Relaxed point defects in Cs3Sb2I9 (P-3m1)

Each is one defect in a periodic cell, named by the atoms that it adds and removes. Nearby atoms may have rearranged, and its site needn't be the most stable one. Unless it was free, the lattice is the bulk crystal's, which may come from another functional.

One interstitial H atom (Cs12HI36Sb8, charge +1), relaxed in r2SCAN+rVV10:
57
Lattice="0 0 10.3632 16.782 0 0 8.391 14.5337 0" pbc="T T T"
I 6.275 3.615 0.009
I 8.461 7.224 0.007
I 10.559 10.881 0.036
I 21.032 14.489 0.026
I 14.721 3.619 0.06
Cs 12.506 7.221 0.061
Cs 25.05 14.45 0.072
I 14.727 11.302 0.255
I 18.897 4.15 0.377
H 5.365 0.115 1.545
Sb 12.55 2.395 1.945
Sb 4.001 2.644 1.924
Sb 16.819 9.63 1.931
Sb 8.403 9.668 1.953
I 6.283 0.521 2.968
I 18.904 8.144 3.27
I 10.389 1.188 3.434
Cs 8.518 4.897 3.35
Cs 21.054 12.088 3.382
Cs 16.606 4.821 3.516
I 12.508 4.868 3.46
I 14.687 8.432 3.503
I 6.266 8.454 3.452
I 8.385 12.121 3.483
I 14.63 1.228 3.588
I 2.019 1.336 3.552
I 10.48 8.456 3.583
Cs 12.475 11.84 3.57
I 17.087 11.908 3.655
I 4.545 4.701 3.775
I 8.205 2.47 6.673
I 20.935 9.715 6.736
I 14.606 5.832 6.778
I 10.491 6.049 6.84
I 18.843 6.04 6.821
I 10.508 13.192 6.803
I 14.71 13.347 6.824
I 18.931 13.418 6.835
Cs 12.564 2.354 6.929
I 6.257 6.21 6.915
Cs 8.413 9.686 6.947
Cs 16.868 9.712 6.898
I 23.146 13.321 6.86
Cs 4.154 2.459 7.036
I 12.77 9.584 7.032
I 16.897 2.288 7.066
Sb 8.357 4.854 8.357
Sb 16.708 4.862 8.381
Sb 12.641 12.082 8.423
Sb 21.009 12.108 8.358
Cs 8.613 0.018 10.115
I 16.464 7.437 10.092
I 3.874 0.174 10.238
I 10.496 3.556 10.246
Cs 4.31 7.438 10.257
I 6.349 10.864 10.301
I 18.899 10.868 10.32

One interstitial H atom (Cs12HI36Sb8, charge -1), loosely relaxed in r2SCAN+rVV10:
57
Lattice="0 0 10.3632 16.782 0 0 8.391 14.5337 0" pbc="T T T"
I 10.446 3.546 0.008
I 6.284 3.976 0.03
Cs 16.669 0.251 0.057
I 21.018 14.51 0.115
I 18.872 3.75 0.21
I 14.477 10.78 0.263
I 10.456 11.825 0.818
Sb 4.331 2.324 1.867
Sb 16.742 9.555 1.914
Sb 12.591 2.459 1.992
Sb 8.391 9.878 1.994
I 6.534 1.13 3.311
I 6.26 8.312 3.288
Cs 8.375 4.914 3.408
I 14.794 8.064 3.392
I 18.975 8.307 3.361
Cs 20.76 12.009 3.376
I 2.274 0.99 3.457
I 12.418 4.929 3.461
I 10.562 1.153 3.57
I 14.78 1.428 3.59
Cs 17.082 4.726 3.552
I 10.46 8.728 3.648
I 16.774 11.902 3.608
I 4.338 4.725 3.688
I 7.811 12.123 3.705
Cs 12.899 12.199 3.758
I 13.169 9.497 6.582
I 14.811 5.763 6.675
Cs 4.396 2.254 6.823
Cs 8.183 9.679 6.824
I 20.9 9.796 6.752
I 10.296 12.897 6.842
I 8.376 2.578 6.85
I 19.065 5.965 6.893
I 10.646 6.115 6.861
I 6.391 6.253 6.875
I 14.749 13.365 6.932
I 18.828 13.466 6.911
I 23.026 13.544 6.919
I 17.099 2.229 6.956
Cs 12.54 2.455 6.958
Cs 16.873 9.946 7.011
Sb 16.922 4.766 8.384
Sb 8.48 5.008 8.427
Sb 20.954 12.205 8.404
Sb 12.097 11.391 8.465
H 10.867 10.117 8.63
I 4.349 0.206 10.143
I 16.805 7.354 10.058
I 6.32 10.866 10.205
Cs 16.662 14.527 10.164
I 14.679 3.684 10.35
Cs 12.765 7.142 10.274
Cs 20.948 7.348 10.317
I 8.86 7.55 10.254
I 18.794 11.014 10.351

One interstitial H atom (Cs12HI36Sb8, atomic moments summing to 0.5 μB), loosely relaxed in r2SCAN+rVV10:
57
Lattice="0 0 10.3632 16.782 0 0 8.391 14.5337 0" pbc="T T T"
I 21.087 14.473 0.016
Cs 16.709 0.014 0.051
I 6.339 3.568 0.072
I 14.68 3.66 0.061
I 18.781 4.012 0.065
I 8.474 7.207 0.053
I 10.571 10.866 0.058
I 14.74 11.336 0.301
H 5.477 0.047 1.634
Sb 12.541 2.403 1.92
Sb 16.833 9.612 1.928
Sb 4.03 2.66 2.033
Sb 8.415 9.678 1.961
I 6.514 0.212 2.972
I 18.905 8.045 3.169
I 10.382 1.177 3.411
Cs 8.456 4.877 3.376
I 12.467 4.86 3.417
Cs 21.131 12.109 3.378
Cs 16.622 4.772 3.517
I 14.7 8.427 3.47
I 6.29 8.479 3.495
I 8.41 12.153 3.475
I 14.623 1.227 3.569
I 2.069 1.309 3.64
I 10.479 8.451 3.599
Cs 12.462 11.83 3.634
I 4.485 4.847 3.749
I 17.28 11.757 3.78
I 8.172 2.489 6.654
I 14.466 5.998 6.716
I 20.882 9.731 6.698
I 10.403 6.085 6.83
I 18.78 6.103 6.782
I 19.007 13.512 6.833
Cs 12.645 2.457 6.904
Cs 16.792 9.599 6.901
I 10.497 13.213 6.856
I 23.172 13.303 6.857
I 14.717 13.373 6.861
I 16.798 2.333 7.022
I 6.214 6.227 6.992
Cs 8.417 9.679 6.964
Cs 4.074 2.556 7.066
I 12.761 9.641 7.061
Sb 8.313 4.837 8.388
Sb 16.722 4.892 8.416
Sb 21.014 12.109 8.356
Sb 12.649 12.15 8.49
Cs 8.636 0.032 10.073
I 16.421 7.455 10.103
I 3.84 0.223 10.248
I 10.52 3.534 10.191
Cs 21.012 7.336 10.249
Cs 12.506 7.164 10.297
I 6.345 10.823 10.291
I 18.889 10.889 10.281
